Relaxed structures from a DFT study of these cases:
- a 2-atom Au cluster on a free monolayer of MoS2, with one top S in 16 missing
- a single Au adatom on a free monolayer of MoS2, with one top S in 16 missing
- a 3-atom Au cluster on a free monolayer of MoS2, with one top S in 16 missing
- a 4-atom Au cluster on a free monolayer of MoS2, with one top S in 16 missing
- a 5-atom Au cluster on a free monolayer of MoS2, with one top S in 16 missing
- a 6-atom Au cluster on a free monolayer of MoS2, with one top S in 16 missing

They can include metastable forms and reference structures, such as a clean host or a free molecule. Learned potentials proposed many of the starting structures, and made any amorphous part.

A slab (AuMo16S31, net moment 1 μB), relaxed in r2SCAN+rVV10 with the first atom held:
48
Lattice="12.6927 0 0 -6.3464 10.9922 0 0 0 21.7" pbc="T T F"
S 1.587 0.916 2.052
S 4.753 0.899 2.086
S 7.926 0.895 2.096
S 11.087 0.883 2.079
S -0.017 3.646 2.083
S 3.158 3.648 2.076
S 6.336 3.641 2.086
S 9.506 3.638 2.088
S -1.606 6.398 2.087
S 1.572 6.398 2.083
S 4.738 6.375 2.052
S 7.921 6.384 2.068
S -3.176 9.147 2.068
S -0.006 9.147 2.088
S 6.343 9.137 2.122
S 3.171 9.156 2.079
Mo -0.008 1.803 3.632
Mo 3.159 1.823 3.635
Mo 6.336 1.813 3.644
Mo -1.602 4.563 3.639
Mo 1.575 4.562 3.634
Mo 4.739 4.559 3.635
Mo 7.92 4.559 3.639
Mo -3.199 7.318 3.635
Mo -0.015 7.313 3.64
Mo 3.173 7.312 3.632
Mo 6.298 7.26 3.599
Mo -4.746 10.114 3.599
Mo -1.596 10.06 3.639
Mo 4.745 10.059 3.638
Mo 9.512 1.811 3.651
Mo 1.58 10.056 3.651
S 1.567 0.902 5.197
S 4.745 0.901 5.194
S 7.921 0.898 5.204
S 11.116 0.884 5.195
S -0.014 3.643 5.186
S 3.157 3.648 5.194
S 6.33 3.647 5.194
S 9.508 3.65 5.199
S -1.608 6.399 5.19
S 1.576 6.397 5.186
S 4.741 6.398 5.197
S 7.894 6.412 5.178
S -0.015 9.139 5.199
S 3.184 9.13 5.195
S -3.214 9.156 5.178
Au 6.352 9.132 5.597

A slab (AuMo16S31, net moment 1 μB), relaxed in PBEsol with the first atom held:
48
Lattice="12.6927 0 0 -6.3464 10.9922 0 0 0 21.7" pbc="T T F"
S 1.587 0.916 2.052
S 4.752 0.899 2.087
S 7.927 0.894 2.098
S 11.083 0.883 2.079
S -0.02 3.646 2.08
S 3.156 3.648 2.073
S 6.336 3.641 2.087
S 9.503 3.638 2.088
S -1.613 6.402 2.088
S 1.57 6.4 2.079
S 4.737 6.373 2.051
S 7.919 6.385 2.072
S -3.179 9.148 2.072
S -0.008 9.15 2.088
S 6.339 9.139 2.126
S 3.168 9.158 2.079
Mo -0.007 1.804 3.622
Mo 3.157 1.825 3.625
Mo 6.335 1.813 3.637
Mo 9.512 1.812 3.645
Mo -1.604 4.564 3.629
Mo 1.573 4.562 3.622
Mo 4.736 4.559 3.625
Mo 7.92 4.559 3.633
Mo -3.203 7.32 3.634
Mo -0.017 7.313 3.629
Mo 3.172 7.31 3.622
Mo 6.295 7.257 3.594
Mo -4.746 10.117 3.594
Mo -1.598 10.06 3.633
Mo 1.578 10.054 3.645
Mo 4.739 10.062 3.633
S 1.568 0.904 5.179
S 4.743 0.903 5.177
S 7.919 0.899 5.189
S 11.116 0.887 5.179
S -0.015 3.644 5.168
S 3.153 3.65 5.176
S 6.327 3.646 5.177
S 9.509 3.651 5.184
S -1.607 6.398 5.173
S 1.574 6.396 5.168
S 4.738 6.395 5.179
S 7.888 6.41 5.165
S -0.017 9.137 5.184
S 3.182 9.127 5.179
S -3.216 9.161 5.166
Au 6.351 9.132 5.566

A slab (AuMo16S31, net moment 1 μB), relaxed in rev-vdW-DF2 with the first atom held:
48
Lattice="12.6927 0 0 -6.3464 10.9922 0 0 0 21.7" pbc="T T F"
S 1.587 0.916 2.052
S 4.753 0.898 2.085
S 7.926 0.894 2.095
S 11.085 0.882 2.079
S -0.018 3.646 2.082
S 3.158 3.647 2.075
S 6.335 3.64 2.086
S 9.506 3.638 2.087
S -1.606 6.398 2.087
S 1.571 6.398 2.083
S 4.738 6.373 2.052
S 7.921 6.382 2.069
S -3.176 9.146 2.068
S -0.006 9.146 2.087
S 6.343 9.137 2.121
S 3.17 9.156 2.079
Mo -0.009 1.802 3.642
Mo 3.159 1.823 3.645
Mo 1.574 4.561 3.645
Mo 4.738 4.559 3.646
Mo 7.921 4.558 3.65
Mo -3.2 7.317 3.646
Mo 3.173 7.311 3.643
Mo 6.298 7.259 3.611
Mo -4.745 10.114 3.611
Mo -1.596 10.058 3.65
Mo 6.336 1.812 3.654
Mo 9.512 1.811 3.662
Mo -1.603 4.563 3.65
Mo -0.015 7.312 3.651
Mo 1.579 10.054 3.662
Mo 4.745 10.059 3.651
S 1.568 0.903 5.219
S 4.745 0.901 5.215
S 7.92 0.898 5.226
S 11.114 0.885 5.218
S -0.014 3.643 5.208
S 3.157 3.648 5.216
S 6.33 3.646 5.215
S 9.508 3.649 5.222
S -1.609 6.399 5.212
S 1.576 6.396 5.208
S 4.74 6.396 5.219
S 7.894 6.41 5.201
S -0.015 9.139 5.222
S 3.182 9.13 5.218
S -3.213 9.156 5.201
Au 6.352 9.131 5.62

A slab (Au2Mo16S31), relaxed in r2SCAN+rVV10 with the first atom held:
49
Lattice="12.6927 0 0 -6.3464 10.9922 0 0 0 21.7" pbc="T T F"
S 1.587 0.916 2.052
S -1.617 6.413 2.038
S 1.565 6.415 2.041
S 4.756 6.407 2.016
S 7.892 6.409 2.014
S -3.198 9.2 2.033
S 6.324 9.185 1.983
S 4.738 0.934 2.102
S 7.909 0.917 2.11
S 11.071 0.891 2.064
S 9.488 3.648 2.079
S -0.024 3.658 2.061
S 3.161 3.659 2.091
S 6.327 3.654 2.087
S -0.017 9.2 2.073
S 3.163 9.194 2.073
Mo 6.325 7.393 3.521
Mo -0.02 1.807 3.608
Mo 9.504 1.821 3.649
Mo -1.614 4.583 3.611
Mo 1.561 4.586 3.615
Mo 4.752 4.598 3.627
Mo 7.904 4.596 3.623
Mo -0.034 7.346 3.584
Mo 3.174 7.336 3.591
Mo -3.221 7.354 3.573
Mo 4.804 10.045 3.585
Mo -4.826 10.063 3.555
Mo -1.622 10.087 3.634
Mo 3.146 1.831 3.652
Mo 6.324 1.838 3.662
Mo 1.57 10.079 3.656
S -1.63 6.436 5.139
S 1.546 6.427 5.121
S 4.805 6.493 5.108
S 7.871 6.503 5.125
S -3.282 9.157 5.142
S 1.519 0.848 5.165
S 4.727 0.913 5.211
S 7.92 0.917 5.216
S 11.136 0.851 5.171
S -0.027 3.656 5.162
S 3.149 3.712 5.223
S 6.33 3.692 5.199
S 9.501 3.681 5.182
S -0.036 9.149 5.186
S 3.236 9.14 5.206
Au 3.198 7.879 7.292
Au 3.201 5.329 7.378

A slab (Au2Mo16S31), relaxed in r2SCAN+rVV10 with the first atom held:
49
Lattice="12.6927 0 0 -6.3464 10.9922 0 0 0 21.7" pbc="T T F"
S 1.587 0.916 2.052
S 11.072 0.927 2.05
S -3.204 9.182 2.031
S 3.159 9.185 2.029
S 6.335 9.162 1.982
S 4.752 0.946 2.102
S 7.912 0.928 2.131
S -0.01 3.676 2.094
S 3.163 3.673 2.108
S 6.33 3.656 2.127
S 9.494 3.656 2.115
S -1.605 6.406 2.079
S 1.573 6.412 2.096
S 4.771 6.403 2.054
S 7.894 6.4 2.057
S -0.02 9.173 2.074
Mo 4.793 10.062 3.537
Mo -0.011 1.81 3.612
Mo -3.215 7.348 3.603
Mo -0.025 7.342 3.633
Mo 3.196 7.353 3.602
Mo 6.336 7.392 3.566
Mo -4.823 10.05 3.554
Mo -1.629 10.09 3.614
Mo 1.582 10.07 3.639
Mo 3.151 1.831 3.651
Mo 6.327 1.832 3.69
Mo 9.513 1.821 3.671
Mo -1.605 4.581 3.651
Mo 1.575 4.583 3.658
Mo 4.75 4.595 3.662
Mo 7.91 4.592 3.664
S -3.277 9.165 5.15
S 3.279 9.165 5.12
S 1.525 0.839 5.16
S 11.149 0.838 5.163
S 4.719 0.902 5.215
S -0.016 3.642 5.193
S 3.155 3.668 5.217
S 6.328 3.684 5.232
S 9.509 3.672 5.219
S -1.626 6.436 5.179
S 1.593 6.468 5.214
S 4.791 6.503 5.168
S 7.88 6.504 5.165
S -0.054 9.165 5.161
S 7.932 0.883 5.263
Au 1.666 7.941 7.298
Au 1.674 10.493 7.376

A slab (Au2Mo16S31), relaxed in r2SCAN+rVV10 with the first atom held:
49
Lattice="12.6927 0 0 -6.3464 10.9922 0 0 0 21.7" pbc="T T F"
S 1.587 0.916 2.052
S 4.752 0.929 2.076
S 7.923 0.929 2.076
S 11.088 0.916 2.053
S -0.009 3.673 2.069
S 3.168 3.674 2.071
S 6.337 3.675 2.076
S 9.508 3.674 2.071
S -1.598 6.426 2.069
S 1.581 6.426 2.069
S 4.766 6.423 2.052
S 7.909 6.423 2.052
S -3.188 9.186 2.052
S -0.009 9.176 2.071
S 3.17 9.186 2.053
S 6.337 9.173 2.07
Mo -0.009 1.824 3.612
Mo 3.162 1.841 3.627
Mo 6.338 1.844 3.633
Mo 9.513 1.841 3.627
Mo -1.598 4.591 3.622
Mo 1.581 4.591 3.622
Mo 4.753 4.596 3.627
Mo 7.922 4.596 3.627
Mo -0.009 7.344 3.622
Mo -3.2 7.351 3.612
Mo 3.182 7.35 3.612
Mo 6.338 7.351 3.598
Mo -4.778 10.083 3.598
Mo -1.6 10.088 3.627
Mo 1.582 10.088 3.627
Mo 4.76 10.083 3.599
S 1.559 0.896 5.165
S 4.748 0.926 5.186
S 7.928 0.926 5.186
S 11.116 0.896 5.165
S -0.009 3.665 5.17
S 3.163 3.677 5.181
S 6.338 3.68 5.186
S 9.512 3.677 5.182
S -1.605 6.43 5.171
S 1.588 6.43 5.171
S 4.77 6.456 5.165
S 7.905 6.457 5.165
S -3.22 9.173 5.165
S -0.009 9.171 5.182
S 3.202 9.173 5.165
Au 6.338 9.173 5.674
Au 6.327 9.17 8.174

A slab (Au2Mo16S31), relaxed in r2SCAN+rVV10 with the first atom held:
49
Lattice="12.6927 0 0 -6.3464 10.9922 0 0 0 21.7" pbc="T T F"
S 1.587 0.916 2.052
S 11.089 0.92 2.047
S 4.766 6.424 2.049
S 3.168 9.186 2.046
S 4.753 0.931 2.072
S 7.924 0.931 2.072
S -0.009 3.675 2.066
S 3.167 3.677 2.068
S 6.338 3.677 2.072
S 9.508 3.677 2.068
S -1.601 6.43 2.067
S 1.579 6.427 2.065
S 7.908 6.426 2.052
S -3.191 9.19 2.054
S -0.009 9.178 2.068
S 6.339 9.174 2.067
Mo -0.007 1.826 3.609
Mo 3.163 1.843 3.623
Mo 6.338 1.846 3.629
Mo 9.514 1.843 3.622
Mo -1.599 4.593 3.62
Mo 1.58 4.593 3.619
Mo 4.753 4.598 3.623
Mo 7.923 4.597 3.623
Mo -0.01 7.346 3.619
Mo -3.201 7.354 3.613
Mo 3.181 7.351 3.607
Mo 6.332 7.353 3.598
Mo -4.779 10.087 3.603
Mo -1.598 10.091 3.624
Mo 1.583 10.089 3.622
Mo 4.757 10.084 3.59
S 1.562 0.902 5.165
S 4.748 0.929 5.183
S 7.929 0.928 5.181
S 11.117 0.895 5.16
S -0.009 3.667 5.168
S 3.163 3.679 5.178
S 6.337 3.682 5.183
S 9.513 3.678 5.178
S -1.606 6.433 5.169
S 1.587 6.432 5.167
S 4.767 6.458 5.163
S 7.903 6.456 5.162
S -3.215 9.177 5.164
S -0.007 9.173 5.178
S 3.204 9.173 5.16
Au 6.33 9.176 5.671
Au 6.623 9.144 8.154

A slab (Au2Mo16S31), relaxed in PBEsol with the first atom held:
49
Lattice="12.6927 0 0 -6.3464 10.9922 0 0 0 21.7" pbc="T T F"
S 1.587 0.916 2.052
S -3.205 9.185 2.031
S 3.16 9.19 2.034
S 6.331 9.164 2.001
S 4.75 0.948 2.1
S 7.912 0.93 2.134
S 11.068 0.927 2.053
S -0.009 3.677 2.094
S 3.159 3.676 2.106
S 6.328 3.656 2.125
S 9.492 3.655 2.112
S -1.607 6.407 2.076
S 1.573 6.411 2.098
S 4.772 6.401 2.053
S 7.891 6.398 2.056
S -0.022 9.174 2.074
Mo 4.784 10.068 3.541
Mo -0.011 1.81 3.603
Mo 3.148 1.834 3.641
Mo -1.607 4.582 3.64
Mo -3.218 7.349 3.592
Mo -0.028 7.343 3.623
Mo 3.197 7.354 3.593
Mo 6.335 7.382 3.562
Mo -4.816 10.056 3.552
Mo -1.63 10.09 3.605
Mo 1.578 10.066 3.632
Mo 6.323 1.833 3.683
Mo 9.514 1.824 3.666
Mo 1.574 4.583 3.654
Mo 4.747 4.595 3.652
Mo 7.911 4.592 3.654
S 1.528 0.847 5.144
S 7.883 6.498 5.148
S -3.271 9.165 5.134
S 3.266 9.163 5.114
S 11.147 0.847 5.151
S 4.715 0.904 5.197
S 7.929 0.883 5.247
S -0.02 3.641 5.175
S 3.155 3.667 5.201
S 6.327 3.685 5.213
S 9.509 3.676 5.201
S -1.63 6.437 5.159
S 1.592 6.476 5.197
S 4.787 6.497 5.152
S -0.054 9.163 5.151
Au 1.658 7.955 7.201
Au 1.664 10.511 7.268

A slab (Au2Mo16S31), relaxed in rev-vdW-DF2 with the first atom held:
49
Lattice="12.6927 0 0 -6.3464 10.9922 0 0 0 21.7" pbc="T T F"
S 1.587 0.916 2.052
S -3.204 9.183 2.033
S 3.159 9.187 2.032
S 6.334 9.162 1.984
S 4.75 0.945 2.1
S 7.913 0.928 2.129
S 11.071 0.927 2.05
S -0.011 3.676 2.093
S 3.163 3.674 2.106
S 6.33 3.658 2.125
S 9.494 3.657 2.113
S -1.605 6.408 2.08
S 1.573 6.413 2.094
S 4.771 6.403 2.055
S 7.894 6.4 2.058
S -0.019 9.174 2.075
Mo -0.011 1.81 3.623
Mo -3.215 7.349 3.615
Mo -0.024 7.342 3.645
Mo 3.195 7.353 3.614
Mo 6.335 7.391 3.578
Mo -4.823 10.052 3.567
Mo -1.628 10.089 3.626
Mo 4.793 10.063 3.552
Mo 3.149 1.832 3.661
Mo 6.325 1.832 3.698
Mo 9.514 1.823 3.681
Mo -1.606 4.581 3.662
Mo 1.575 4.584 3.668
Mo 4.748 4.596 3.672
Mo 7.911 4.593 3.675
Mo 1.581 10.07 3.652
S 3.274 9.165 5.146
S 1.526 0.843 5.182
S 11.149 0.84 5.186
S 4.719 0.904 5.236
S -0.016 3.643 5.214
S 3.154 3.669 5.239
S 9.509 3.672 5.241
S -1.626 6.436 5.202
S 1.593 6.468 5.234
S 4.789 6.501 5.191
S 7.88 6.502 5.188
S -3.275 9.167 5.174
S -0.051 9.165 5.186
S 7.931 0.885 5.281
S 6.328 3.683 5.252
Au 1.655 7.947 7.367
Au 1.661 10.527 7.437

A slab (Au2Mo16S31), relaxed in PBEsol with the first atom held:
49
Lattice="12.6927 0 0 -6.3464 10.9922 0 0 0 21.7" pbc="T T F"
S 1.587 0.916 2.052
S 4.75 0.93 2.075
S 7.922 0.93 2.074
S 11.085 0.916 2.051
S -0.01 3.673 2.067
S 3.167 3.675 2.07
S 6.336 3.677 2.074
S 9.505 3.675 2.069
S -1.601 6.428 2.067
S 1.58 6.428 2.067
S 4.766 6.423 2.051
S 7.906 6.423 2.051
S -3.19 9.19 2.051
S -0.011 9.178 2.069
S 3.169 9.19 2.051
S 6.336 9.174 2.065
Mo -0.011 1.824 3.602
Mo 3.16 1.843 3.618
Mo 6.336 1.846 3.622
Mo 9.512 1.842 3.618
Mo -1.6 4.592 3.612
Mo 1.579 4.592 3.612
Mo 4.751 4.598 3.618
Mo 7.921 4.598 3.618
Mo -0.01 7.345 3.612
Mo -3.203 7.353 3.601
Mo 3.182 7.353 3.601
Mo 6.336 7.354 3.591
Mo -4.781 10.083 3.592
Mo -1.601 10.089 3.618
Mo 1.58 10.089 3.618
Mo 4.76 10.084 3.591
S 1.556 0.897 5.148
S 11.115 0.897 5.148
S 4.768 6.459 5.148
S 7.904 6.459 5.148
S -3.222 9.173 5.148
S 3.201 9.173 5.148
S 4.747 0.928 5.168
S 7.925 0.928 5.168
S -0.011 3.665 5.151
S 3.16 3.679 5.164
S 6.336 3.681 5.168
S 9.511 3.679 5.164
S -1.608 6.432 5.151
S 1.587 6.432 5.151
S -0.01 9.171 5.164
Au 6.335 9.174 5.662
Au 6.331 9.177 8.159

A slab (Au2Mo16S31), relaxed in rev-vdW-DF2 with the first atom held:
49
Lattice="12.6927 0 0 -6.3464 10.9922 0 0 0 21.7" pbc="T T F"
S 1.587 0.916 2.052
S 4.752 0.93 2.073
S 7.923 0.93 2.073
S 11.088 0.916 2.052
S -0.009 3.674 2.067
S 3.167 3.676 2.069
S 6.338 3.677 2.073
S 9.508 3.676 2.069
S -1.599 6.428 2.067
S 1.581 6.428 2.067
S 4.767 6.425 2.052
S 7.908 6.425 2.052
S -3.189 9.189 2.052
S -0.009 9.178 2.069
S 3.172 9.189 2.052
S 6.338 9.174 2.066
Mo -0.009 1.825 3.622
Mo 3.162 1.843 3.635
Mo 6.338 1.846 3.64
Mo 9.513 1.843 3.635
Mo -1.598 4.592 3.632
Mo 1.581 4.592 3.632
Mo 4.752 4.597 3.635
Mo 7.923 4.597 3.635
Mo -0.009 7.345 3.632
Mo -3.2 7.352 3.622
Mo 3.183 7.353 3.622
Mo 6.338 7.355 3.611
Mo -4.78 10.083 3.611
Mo -1.599 10.09 3.636
Mo 1.581 10.09 3.636
Mo 4.762 10.084 3.611
S 1.561 0.899 5.186
S 4.748 0.928 5.206
S 7.927 0.928 5.206
S 11.114 0.899 5.186
S -0.009 3.666 5.191
S 3.163 3.679 5.202
S 6.337 3.681 5.206
S 9.512 3.679 5.202
S -1.606 6.432 5.191
S 1.588 6.432 5.191
S 4.769 6.456 5.186
S 7.906 6.456 5.186
S -3.217 9.175 5.186
S -0.009 9.172 5.202
S 3.199 9.175 5.186
Au 6.338 9.174 5.714
Au 6.333 9.171 8.236

A slab (Au3Mo16S31, net moment 1 μB), relaxed in r2SCAN+rVV10 with the first atom held:
50
Lattice="12.6927 0 0 -6.3464 10.9922 0 0 0 21.7" pbc="T T F"
S 1.587 0.916 2.052
S 4.782 0.883 2.092
S 7.945 0.891 2.125
S 11.091 0.877 2.124
S -0.019 3.641 2.103
S 6.357 3.636 2.104
S 9.517 3.628 2.126
S 3.166 3.656 2.071
S -1.6 6.385 2.122
S 1.566 6.391 2.097
S 4.749 6.381 2.059
S 7.936 6.38 2.094
S -3.147 9.129 2.094
S 0 9.138 2.115
S 3.163 9.148 2.088
S 6.345 9.138 2.118
Mo 3.184 1.823 3.613
Mo 1.581 4.553 3.646
Mo 4.75 4.559 3.635
Mo 3.17 7.306 3.64
Mo 6.309 7.275 3.614
Mo -4.726 10.088 3.586
Mo 0.006 1.804 3.651
Mo 6.349 1.808 3.663
Mo 9.517 1.804 3.692
Mo -1.592 4.554 3.676
Mo 7.929 4.557 3.668
Mo -3.188 7.308 3.673
Mo -0.009 7.305 3.668
Mo 1.585 10.046 3.675
Mo 4.733 10.013 3.652
Mo -1.581 10.056 3.669
S 11.138 0.85 5.232
S 1.613 0.905 5.156
S 4.749 0.908 5.205
S 7.922 0.888 5.234
S 0.006 3.632 5.213
S 3.174 3.637 5.19
S 6.329 3.646 5.209
S 9.513 3.646 5.235
S -1.596 6.389 5.226
S 1.588 6.381 5.202
S 4.748 6.398 5.195
S 7.893 6.415 5.199
S -0.003 9.133 5.228
S 3.18 9.107 5.219
S -3.212 9.157 5.225
Au 6.284 9.032 5.631
Au -4.492 9.624 7.404
Au 5.979 10.959 7.426

A slab (Au3Mo16S31, net moment 1 μB), relaxed in r2SCAN+rVV10 with the first atom held:
50
Lattice="12.6927 0 0 -6.3464 10.9922 0 0 0 21.7" pbc="T T F"
S 1.587 0.916 2.052
S 4.744 6.389 2.048
S 4.752 0.909 2.08
S 7.927 0.904 2.086
S 11.093 0.902 2.062
S 6.336 3.646 2.077
S 9.512 3.646 2.076
S -0.012 3.66 2.074
S 3.163 3.656 2.073
S -1.597 6.409 2.076
S 1.576 6.407 2.072
S 7.925 6.394 2.083
S -3.183 9.162 2.066
S -0.006 9.156 2.078
S 3.171 9.161 2.065
S 6.34 9.15 2.095
Mo -0.005 1.817 3.622
Mo 3.16 1.828 3.63
Mo 6.336 1.82 3.638
Mo 9.518 1.819 3.637
Mo 7.924 4.542 3.634
Mo -1.599 4.574 3.631
Mo 1.579 4.574 3.627
Mo 4.746 4.571 3.628
Mo -3.175 7.336 3.629
Mo -0.009 7.322 3.631
Mo 3.173 7.319 3.622
Mo 6.288 7.301 3.593
Mo -4.775 10.113 3.601
Mo -1.596 10.072 3.631
Mo 1.583 10.065 3.637
Mo 4.76 10.078 3.616
S 7.912 6.406 5.138
S 1.56 0.905 5.191
S 4.746 0.908 5.188
S 7.927 0.903 5.193
S 11.123 0.89 5.181
S 6.33 3.648 5.19
S 9.52 3.647 5.192
S -0.009 3.655 5.178
S 3.161 3.658 5.187
S -1.595 6.41 5.185
S 1.581 6.407 5.18
S 4.742 6.417 5.186
S 3.199 9.146 5.176
S -3.214 9.174 5.167
S -0.008 9.151 5.189
Au 6.279 9.234 5.687
Au 7.436 7.313 7.21
Au 6.354 9.282 8.401

A slab (Au3Mo16S31, net moment 1 μB), relaxed in PBEsol with the first atom held:
50
Lattice="12.6927 0 0 -6.3464 10.9922 0 0 0 21.7" pbc="T T F"
S 1.587 0.916 2.052
S 4.74 6.379 2.048
S 4.78 0.886 2.089
S 7.946 0.895 2.123
S 11.086 0.877 2.124
S -0.024 3.642 2.095
S 6.354 3.64 2.098
S 9.513 3.627 2.122
S 3.163 3.658 2.064
S -1.611 6.394 2.119
S 1.559 6.395 2.089
S 7.936 6.385 2.09
S -3.157 9.137 2.1
S -0.006 9.144 2.113
S 6.338 9.141 2.117
S 3.155 9.153 2.082
Mo 0.009 1.807 3.639
Mo 3.183 1.827 3.601
Mo 1.576 4.557 3.628
Mo 4.745 4.561 3.621
Mo 3.165 7.307 3.623
Mo 6.3 7.272 3.596
Mo 4.726 10.011 3.643
Mo -4.735 10.094 3.584
Mo 6.347 1.813 3.651
Mo 9.515 1.808 3.687
Mo -1.596 4.558 3.661
Mo 7.926 4.56 3.655
Mo -3.194 7.317 3.669
Mo -0.014 7.309 3.654
Mo 1.58 10.049 3.664
Mo -1.585 10.063 3.662
S 1.612 0.912 5.143
S 11.144 0.849 5.217
S 4.748 0.916 5.187
S 7.917 0.89 5.216
S 0.005 3.639 5.189
S 3.168 3.644 5.168
S 6.325 3.651 5.188
S 9.511 3.654 5.216
S -1.597 6.391 5.205
S 1.584 6.384 5.178
S 4.741 6.402 5.172
S 7.882 6.418 5.179
S -0.007 9.135 5.21
S 3.174 9.103 5.199
S -3.219 9.17 5.211
Au 6.285 9.033 5.595
Au 12.347 0.016 7.322
Au -4.464 9.676 7.305

A slab (Au3Mo16S31, net moment 1 μB), relaxed in rev-vdW-DF2 with the first atom held:
50
Lattice="12.6927 0 0 -6.3464 10.9922 0 0 0 21.7" pbc="T T F"
S 1.587 0.916 2.052
S 4.776 0.89 2.09
S 7.941 0.896 2.121
S 11.088 0.878 2.12
S -0.022 3.644 2.097
S 6.351 3.642 2.1
S 9.512 3.632 2.119
S 3.164 3.659 2.069
S -1.608 6.394 2.117
S 1.562 6.397 2.093
S 4.744 6.384 2.057
S 7.93 6.387 2.091
S -3.158 9.14 2.093
S -0.005 9.145 2.113
S 6.339 9.141 2.118
S 3.159 9.153 2.087
Mo 3.18 1.827 3.625
Mo 4.745 4.564 3.646
Mo 3.166 7.309 3.649
Mo 6.301 7.279 3.625
Mo -4.736 10.092 3.603
Mo 0.006 1.806 3.658
Mo 6.345 1.814 3.672
Mo 9.514 1.81 3.699
Mo -1.596 4.559 3.68
Mo 1.576 4.558 3.652
Mo 7.926 4.561 3.674
Mo -3.195 7.318 3.682
Mo -0.015 7.31 3.675
Mo 4.73 10.015 3.665
Mo -1.586 10.063 3.679
Mo 1.581 10.051 3.684
S 1.608 0.909 5.18
S 4.748 0.914 5.226
S 11.136 0.857 5.25
S 0.002 3.637 5.23
S 3.168 3.644 5.211
S 6.327 3.651 5.228
S -1.602 6.395 5.243
S 1.581 6.386 5.221
S 4.741 6.401 5.219
S 7.888 6.417 5.219
S -0.009 9.137 5.248
S 3.173 9.11 5.241
S -3.218 9.166 5.243
S 7.92 0.894 5.253
S 9.51 3.652 5.252
Au 6.29 9.043 5.661
Au -4.461 9.629 7.458
Au 5.982 10.984 7.48

A slab (Au3Mo16S31, net moment 1 μB), relaxed in PBEsol with the first atom held:
50
Lattice="12.6927 0 0 -6.3464 10.9922 0 0 0 21.7" pbc="T T F"
S 1.587 0.916 2.052
S 4.749 0.911 2.077
S 7.925 0.906 2.082
S 11.089 0.906 2.057
S 6.334 3.648 2.076
S -0.014 3.664 2.069
S 3.162 3.659 2.068
S 9.509 3.65 2.073
S -1.602 6.415 2.073
S 1.575 6.411 2.068
S 4.747 6.393 2.051
S 7.916 6.399 2.09
S -3.192 9.169 2.07
S -0.01 9.16 2.075
S 3.169 9.166 2.063
S 6.335 9.157 2.094
Mo -0.005 1.821 3.609
Mo 3.158 1.833 3.62
Mo 6.334 1.821 3.627
Mo 9.517 1.823 3.626
Mo 7.922 4.544 3.627
Mo -1.6 4.579 3.619
Mo 1.577 4.578 3.614
Mo 4.744 4.573 3.618
Mo -3.179 7.338 3.624
Mo -0.01 7.324 3.619
Mo 3.173 7.32 3.611
Mo 6.288 7.309 3.594
Mo -4.781 10.116 3.6
Mo -1.599 10.074 3.623
Mo 1.581 10.067 3.626
Mo 4.756 10.085 3.608
S 7.911 6.407 5.122
S 1.558 0.912 5.172
S 4.743 0.911 5.17
S 7.925 0.906 5.173
S 11.123 0.897 5.163
S 6.325 3.647 5.172
S 9.521 3.648 5.173
S -0.01 3.658 5.157
S 3.156 3.663 5.168
S -1.593 6.412 5.166
S 1.58 6.41 5.159
S 4.739 6.419 5.169
S 3.196 9.148 5.156
S -3.217 9.177 5.152
S -0.01 9.152 5.17
Au 6.27 9.239 5.667
Au 7.427 7.321 7.167
Au 6.358 9.28 8.373

A slab (Au3Mo16S31, net moment 1 μB), relaxed in rev-vdW-DF2 with the first atom held:
50
Lattice="12.6927 0 0 -6.3464 10.9922 0 0 0 21.7" pbc="T T F"
S 1.587 0.916 2.052
S 4.747 6.393 2.049
S 4.751 0.91 2.077
S 7.927 0.906 2.083
S 11.092 0.903 2.06
S 6.336 3.648 2.075
S 9.511 3.649 2.073
S -0.012 3.663 2.071
S 3.163 3.659 2.07
S -1.6 6.414 2.074
S 1.575 6.41 2.07
S 7.919 6.398 2.085
S -3.189 9.167 2.067
S -0.007 9.159 2.076
S 3.173 9.165 2.065
S 6.338 9.155 2.091
Mo -0.004 1.82 3.631
Mo 3.16 1.831 3.639
Mo 6.336 1.821 3.646
Mo 9.518 1.822 3.646
Mo 7.924 4.544 3.644
Mo -1.599 4.578 3.64
Mo 1.578 4.577 3.636
Mo 4.746 4.573 3.638
Mo -3.18 7.339 3.641
Mo -0.01 7.324 3.64
Mo 3.174 7.32 3.632
Mo 6.289 7.309 3.609
Mo -4.78 10.114 3.616
Mo -1.596 10.074 3.64
Mo 1.583 10.067 3.646
Mo 4.762 10.081 3.629
S 1.561 0.909 5.213
S 4.745 0.91 5.209
S 7.927 0.905 5.213
S 11.123 0.897 5.204
S 6.329 3.649 5.21
S 9.52 3.649 5.212
S -0.01 3.658 5.198
S 3.159 3.661 5.207
S -1.596 6.413 5.206
S 1.581 6.41 5.2
S 4.742 6.419 5.207
S 7.91 6.406 5.158
S 3.196 9.147 5.197
S -3.214 9.177 5.188
S -0.009 9.152 5.21
Au 6.278 9.232 5.723
Au 7.442 7.29 7.264
Au 6.348 9.279 8.466

A slab (Au4Mo16S31), relaxed in r2SCAN+rVV10 with the first atom held:
51
Lattice="12.6927 0 0 -6.3464 10.9922 0 0 0 21.7" pbc="T T F"
S 1.587 0.916 2.052
S 11.102 0.915 2.05
S 4.754 0.968 2.015
S 7.932 0.968 2.015
S -0.001 3.671 2.048
S 3.178 3.693 2.043
S 6.345 3.72 2.038
S 9.513 3.695 2.041
S -1.596 6.43 2.025
S 1.597 6.428 2.028
S 7.901 6.458 2.047
S -3.194 9.201 2.015
S 0 9.181 1.986
S 3.193 9.201 2.017
S 4.789 6.456 2.051
S 6.345 9.196 2.109
Mo -1.569 10.112 3.541
Mo 1.569 10.113 3.541
Mo -0.001 1.835 3.608
Mo 3.172 1.857 3.596
Mo 6.344 1.878 3.575
Mo 9.518 1.858 3.593
Mo -1.589 4.603 3.593
Mo 1.587 4.6 3.594
Mo 4.76 4.616 3.605
Mo 7.931 4.618 3.602
Mo -3.173 7.367 3.585
Mo 0 7.358 3.565
Mo 3.174 7.369 3.588
Mo 6.347 7.377 3.625
Mo -4.742 10.091 3.618
Mo 4.743 10.093 3.62
S 4.772 0.94 5.13
S 7.917 0.944 5.13
S -1.578 6.444 5.139
S 1.577 6.443 5.138
S -3.111 9.187 5.124
S -0.001 9.193 5.114
S 3.108 9.19 5.127
S 1.579 0.92 5.163
S 11.105 0.926 5.162
S -0.002 3.687 5.15
S 3.171 3.689 5.155
S 6.348 3.694 5.155
S 9.519 3.692 5.153
S 4.756 6.47 5.155
S 7.94 6.469 5.154
Au 6.347 9.236 5.713
Au -4.06 9.115 7.32
Au 4.061 9.127 7.319
Au 6.346 9.076 8.466
